Relaxed point defects in CuHg2BSe4 (I-4)

Each is one defect in a periodic cell, named by the atoms that it adds and removes. Nearby atoms may have rearranged, and its site needn't be the most stable one. Unless it was free, the lattice is the bulk crystal's, which may come from another functional.

One interstitial Co atom (B6CoCu6Hg12Se24, charge +3, atomic moments summing to 1.9 μB), relaxed in r2SCAN:
49
Lattice="2.8876 -8.6628 -5.3831 2.8876 8.6628 -5.3831 8.6628 -2.8876 5.3831" pbc="T T T"
Cu 5.75 0.026 -10.667
Se 7.367 -1.075 -9.322
Hg 5.961 -2.948 -8.079
B 8.642 -0.025 -8.045
Se 7.587 1.334 -6.891
Se 9.691 -1.342 -6.813
Se 3.968 -1.103 -6.783
Se 3.952 4.541 -6.821
Hg 5.714 -5.835 -5.391
Cu 8.612 2.897 -5.389
Cu 8.73 -3.022 -5.314
Cu 2.926 3.01 -5.316
Hg 11.333 -0.04 -5.249
Hg 6.023 0.065 -5.216
Se 7.029 -7.694 -3.966
Se 4.519 -3.913 -3.993
Se 7.182 -1.872 -3.888
Se 12.858 -1.706 -3.901
Se 4.466 1.818 -3.947
Se 10.229 1.923 -3.922
Se 7.019 3.941 -3.944
Se 10.341 -3.976 -3.763
Co 11.785 -5.756 -2.759
Hg 2.884 -0.019 -2.756
Hg 2.899 -5.637 -2.738
B 5.801 -2.875 -2.716
B 5.75 2.879 -2.697
Hg 8.589 5.752 -2.748
Hg 8.374 -5.902 -2.566
B 11.556 -2.686 -2.632
Hg 8.671 0.085 -2.638
Se 10.475 -7.41 -1.479
Se 4.754 -1.571 -1.496
Se 10.547 4.273 -1.472
Se 6.813 -4.131 -1.393
Se 10.476 -1.456 -1.397
Se 1.055 1.515 -1.44
Se 6.781 1.576 -1.421
Se 4.733 4.108 -1.384
Hg 8.601 3.039 -0.328
Cu 11.576 -5.751 -0.07
Hg 2.934 -2.83 -0.078
Hg 8.726 -2.879 -0.033
Cu 5.8 -0.06 0.042
Se 9.984 -4.719 1.414
Se 7.348 -1.153 1.457
Se 9.846 1.026 1.474
B 8.691 -5.728 2.688
B 8.631 -0.134 2.71

One interstitial Co atom (B6CoCu6Hg12Se24, charge +1, atomic moments summing to 1.9 μB), loosely relaxed in r2SCAN:
49
Lattice="2.8876 -8.6628 -5.3831 2.8876 8.6628 -5.3831 8.6628 -2.8876 5.3831" pbc="T T T"
Cu 5.718 -0.027 -10.609
Se 7.428 -1.042 -9.29
Hg 6.037 -2.907 -7.987
B 8.691 0.012 -8.021
Se 7.618 1.332 -6.853
Se 3.952 4.531 -6.8
Se 9.73 -1.27 -6.749
Se 3.799 -1.097 -6.67
Hg 5.699 -5.84 -5.417
Hg 5.924 -0.051 -5.399
Cu 2.945 2.931 -5.35
Cu 8.635 2.891 -5.367
Cu 8.788 -3.006 -5.328
Hg 11.561 0.047 -5.327
Se 4.516 -3.94 -3.965
Se 4.514 1.798 -3.967
Se 7.061 -7.634 -3.942
Se 7.136 -1.887 -3.939
Se 10.269 1.891 -3.936
Se 7.036 3.93 -3.923
Se 10.346 -4.012 -3.778
Se 12.821 -1.76 -3.849
Co 12.147 -5.737 -2.938
Hg 2.851 0.05 -2.759
Hg 8.619 0.078 -2.787
Hg 2.893 -5.69 -2.711
Hg 8.437 -5.729 -2.706
B 5.781 -2.86 -2.687
B 5.762 2.862 -2.681
Hg 8.559 5.766 -2.697
B 11.474 -2.707 -2.569
Se 10.474 -7.337 -1.552
Se 4.705 -1.558 -1.502
Se 6.785 -4.113 -1.382
Se 10.385 -1.42 -1.424
Se 0.983 1.513 -1.399
Se 6.77 1.528 -1.445
Se 10.506 4.235 -1.427
Se 4.774 4.084 -1.349
Hg 8.668 2.823 -0.283
Cu 11.539 -5.841 0.006
Hg 2.932 -2.852 -0.034
Hg 8.724 -2.9 -0.004
Cu 5.766 -0.082 0.054
Se 9.963 -4.726 1.458
Se 7.321 -1.173 1.472
Se 9.882 0.921 1.475
B 8.667 -5.736 2.732
B 8.59 -0.125 2.726

One interstitial Co atom (B6CoCu6Hg12Se24, charge -1, atomic moments summing to 1.8 μB), loosely relaxed in r2SCAN:
49
Lattice="2.8876 -8.6628 -5.3831 2.8876 8.6628 -5.3831 8.6628 -2.8876 5.3831" pbc="T T T"
Cu 5.781 -0.011 -10.704
Se 7.365 -1.046 -9.26
Hg 5.681 -2.823 -8.101
B 8.554 0.034 -7.93
Se 3.914 -1.254 -6.802
Se 3.87 4.577 -6.822
Se 9.576 -1.258 -6.712
Se 7.478 1.3 -6.731
Cu 2.934 -2.993 -5.455
Hg 5.897 -5.791 -5.264
Cu 8.541 -2.883 -5.257
Hg 11.434 -0.024 -5.271
Hg 5.715 5.689 -5.268
Hg 5.749 -0.082 -5.222
Se 10.375 -3.84 -4.028
Se 4.424 1.924 -4.009
Se 4.51 -3.963 -3.943
Se 12.869 -1.789 -3.897
Se 10.245 1.898 -3.905
Se 7.032 -7.651 -3.764
Se 7.077 -1.786 -3.761
Se 7.069 3.913 -3.824
Hg 9.236 -6.065 -3.19
Hg 2.97 0.002 -2.755
B 11.577 -2.836 -2.673
B 5.663 2.938 -2.656
Hg 2.859 -5.686 -2.65
B 5.771 -2.927 -2.63
Hg 8.748 0.162 -2.326
Se 10.625 4.526 -1.78
Se 6.829 -4.356 -1.626
Se 6.336 1.326 -1.548
Se 10.549 -7.585 -1.351
Se 4.639 -1.704 -1.395
Se 10.527 -1.635 -1.382
Se 1.216 1.529 -1.352
Se 4.649 4.239 -1.441
Hg 8.804 3.196 -0.588
Hg 8.695 -3.226 -0.283
Cu 5.753 -5.745 0.006
Cu 11.468 0.093 -0.009
Co 7.818 1.087 0.192
Cu 5.611 -0.358 0.353
Se 7.693 -1.088 1.299
Se 10.073 -4.752 1.376
Se 9.865 1.051 1.476
Hg 5.563 -2.474 2.374
B 8.716 -5.665 2.633
B 8.818 -0.112 2.836

One interstitial Co atom (B6CoCu6Hg12Se24, charge -3), loosely relaxed in r2SCAN:
49
Lattice="2.8876 -8.6628 -5.3831 2.8876 8.6628 -5.3831 8.6628 -2.8876 5.3831" pbc="T T T"
Cu 5.79 -0.012 -10.724
Se 7.315 -1.091 -9.238
Hg 5.617 -2.911 -8.149
B 8.47 -0.006 -7.887
Se 7.464 -4.469 -6.779
Se 3.989 -1.254 -6.811
Se 3.914 4.646 -6.81
Se 7.413 1.293 -6.693
Se 9.46 -1.294 -6.644
Cu 2.961 -2.987 -5.489
Hg 11.415 -0.071 -5.376
Cu 8.566 2.914 -5.317
Hg 5.924 -5.872 -5.161
Cu 8.483 -2.961 -5.165
Hg 5.813 5.649 -5.159
Hg 5.765 -0.13 -5.115
Se 10.485 -3.757 -4.058
Se 10.335 1.915 -3.986
Se 4.338 1.955 -4.038
Se 4.507 -3.954 -3.941
Se 12.935 -1.723 -3.895
Se 7.104 -1.795 -3.652
Se 7.035 3.848 -3.687
Se 6.997 -7.651 -3.604
Hg 9.464 -6.168 -3.5
Hg 2.959 -0.004 -2.796
B 11.666 -2.816 -2.683
Hg 2.863 -5.645 -2.622
B 5.75 -2.935 -2.603
B 5.56 2.846 -2.595
Hg 9.016 0.423 -2.108
Se 10.639 4.549 -1.827
Se 6.779 -4.369 -1.579
Se 6.242 1.215 -1.626
Se 4.588 -1.72 -1.373
Se 10.592 -1.679 -1.401
Se 1.244 1.533 -1.38
Se 10.572 -7.61 -1.332
Hg 8.75 3.201 -0.72
Hg 8.657 -3.184 -0.326
Cu 11.427 0.154 -0.075
Co 7.793 1.058 0.075
Cu 5.568 -0.26 0.379
Se 7.704 -1.01 1.2
Se 10.092 -4.732 1.321
Se 9.797 1.063 1.408
Hg 5.546 -2.38 2.329
B 8.751 -5.628 2.603
B 8.823 -0.106 2.822

One interstitial Co atom (B6CoCu6Hg12Se24, charge -2, atomic moments summing to 1 μB), loosely relaxed in r2SCAN:
49
Lattice="2.8876 -8.6628 -5.3831 2.8876 8.6628 -5.3831 8.6628 -2.8876 5.3831" pbc="T T T"
Cu 5.794 -0.005 -10.684
Se 7.346 -1.07 -9.229
Hg 5.569 -2.843 -8.209
B 8.529 0.025 -7.906
Se 3.919 -1.218 -6.796
Se 3.887 4.601 -6.815
Se 9.548 -1.257 -6.675
Se 7.466 1.312 -6.715
Cu 2.963 -2.989 -5.448
Cu 8.636 2.933 -5.362
Hg 5.956 -5.806 -5.254
Hg 11.422 -0.022 -5.298
Cu 8.542 -2.917 -5.232
Hg 5.752 -0.087 -5.201
Hg 5.741 5.665 -5.225
Se 10.436 -3.795 -4.048
Se 4.386 1.944 -4.017
Se 4.534 -3.957 -3.938
Se 12.903 -1.74 -3.888
Se 10.276 1.91 -3.923
Se 7.068 3.885 -3.765
Se 7.011 -7.644 -3.702
Se 7.088 -1.787 -3.745
Hg 9.42 -6.173 -3.377
Hg 2.981 -0.002 -2.756
Hg 2.875 -5.666 -2.658
B 11.598 -2.796 -2.679
B 5.784 -2.931 -2.61
B 5.626 2.92 -2.633
Hg 8.724 0.243 -2.28
Se 10.621 4.536 -1.767
Se 6.844 -4.359 -1.614
Se 6.21 1.31 -1.496
Se 4.611 4.265 -1.463
Se 4.626 -1.73 -1.375
Se 10.524 -1.604 -1.414
Se 10.585 -7.616 -1.304
Se 1.242 1.524 -1.35
Hg 8.794 3.142 -0.679
Hg 8.705 -3.224 -0.303
Cu 11.453 0.109 -0.022
Co 7.775 1.039 0.119
Cu 5.582 -0.393 0.434
Se 7.702 -1.057 1.263
Se 10.084 -4.753 1.369
Se 9.798 1.038 1.42
Hg 5.569 -2.452 2.361
B 8.721 -5.643 2.636
B 8.825 -0.122 2.846

One interstitial Co atom (B6CoCu6Hg12Se24, atomic moments summing to 1.1 μB), loosely relaxed in r2SCAN:
49
Lattice="2.8876 -8.6628 -5.3831 2.8876 8.6628 -5.3831 8.6628 -2.8876 5.3831" pbc="T T T"
Hg 5.737 -2.19 -8.607
Se 7.596 1.298 -6.904
Se 9.698 -1.277 -6.784
Se 3.909 4.485 -6.788
Se 3.621 -1.081 -6.568
Hg 5.821 -5.785 -5.644
Hg 5.889 -0.155 -5.49
Cu 8.689 -3.102 -5.41
Hg 11.531 0.004 -5.369
Cu 8.65 2.807 -5.402
Cu 2.901 2.885 -5.306
Cu 14.298 -3.014 -5.216
Se 4.87 7.781 -4.183
Se 4.573 -3.992 -3.987
Se 7.136 -1.913 -3.953
Se 4.547 1.753 -3.988
Se 7.169 -7.496 -3.927
Se 10.367 -3.953 -3.851
Se 10.27 1.841 -3.933
Se 7.092 3.865 -3.915
Se 12.804 -1.778 -3.815
Co 12.091 -5.797 -2.759
Hg 2.895 -5.67 -2.768
Hg 8.52 -5.548 -2.819
Hg 8.519 0.112 -2.766
B 5.902 -8.577 -2.689
B 5.782 -2.868 -2.689
Hg 2.846 0.058 -2.739
B 5.737 2.88 -2.671
Hg 8.542 5.765 -2.706
B 11.53 2.904 -2.642
B 11.411 -2.687 -2.546
Se 4.659 4.254 -1.643
Se 10.454 -7.408 -1.543
Se 4.702 -1.573 -1.504
Se 6.77 -4.125 -1.373
Se 10.31 -1.393 -1.418
Se 6.763 1.586 -1.398
Se 10.417 4.151 -1.431
Se 0.958 1.449 -1.338
Hg 3.016 -3.054 -0.095
Hg 8.724 -2.947 0.021
Hg 8.76 2.633 -0.047
Cu 11.506 -5.975 0.053
Cu 5.761 -0.077 0.052
Se 9.961 -4.772 1.482
Se 7.314 -1.209 1.474
Se 9.95 0.848 1.668
B 8.587 -0.206 2.762

One interstitial Co atom (B6CoCu6Hg12Se24, charge +2, atomic moments summing to 2.8 μB), loosely relaxed in r2SCAN:
49
Lattice="2.8876 -8.6628 -5.3831 2.8876 8.6628 -5.3831 8.6628 -2.8876 5.3831" pbc="T T T"
Cu 5.744 0.002 -10.663
Se 7.371 -1.073 -9.306
Hg 5.98 -2.927 -8.053
B 8.646 -0.021 -8.038
Se 7.592 1.321 -6.877
Se 9.716 -1.319 -6.808
Se 3.962 -1.082 -6.75
Se 3.967 4.531 -6.832
Hg 5.697 -5.826 -5.387
Cu 8.608 2.9 -5.396
Cu 8.748 -3.01 -5.326
Cu 2.943 2.987 -5.335
Hg 11.364 -0.021 -5.238
Hg 6.015 0.061 -5.219
Se 7.025 -7.687 -3.977
Se 4.517 -3.9 -3.991
Se 7.167 -1.865 -3.908
Se 12.854 -1.719 -3.901
Se 4.476 1.819 -3.935
Se 10.235 1.92 -3.932
Se 7.017 3.939 -3.944
Se 10.347 -3.978 -3.765
Co 11.855 -5.76 -2.756
Hg 2.875 -0.006 -2.757
Hg 2.916 -5.656 -2.731
B 5.793 -2.854 -2.703
Hg 8.648 0.098 -2.698
B 5.754 2.889 -2.677
Hg 8.591 5.732 -2.74
Hg 8.355 -5.852 -2.623
B 11.553 -2.69 -2.614
Se 10.466 -7.397 -1.51
Se 4.729 -1.56 -1.501
Se 10.537 4.248 -1.464
Se 6.794 -4.126 -1.404
Se 10.458 -1.446 -1.416
Se 1.033 1.513 -1.435
Se 6.777 1.572 -1.431
Se 4.727 4.115 -1.376
Hg 8.639 2.976 -0.297
Cu 11.552 -5.75 -0.09
Hg 2.928 -2.838 -0.053
Hg 8.72 -2.888 -0.026
Cu 5.791 -0.059 0.032
Se 9.97 -4.712 1.425
Se 7.34 -1.154 1.461
Se 9.872 0.993 1.474
B 8.685 -5.743 2.704
B 8.629 -0.137 2.71
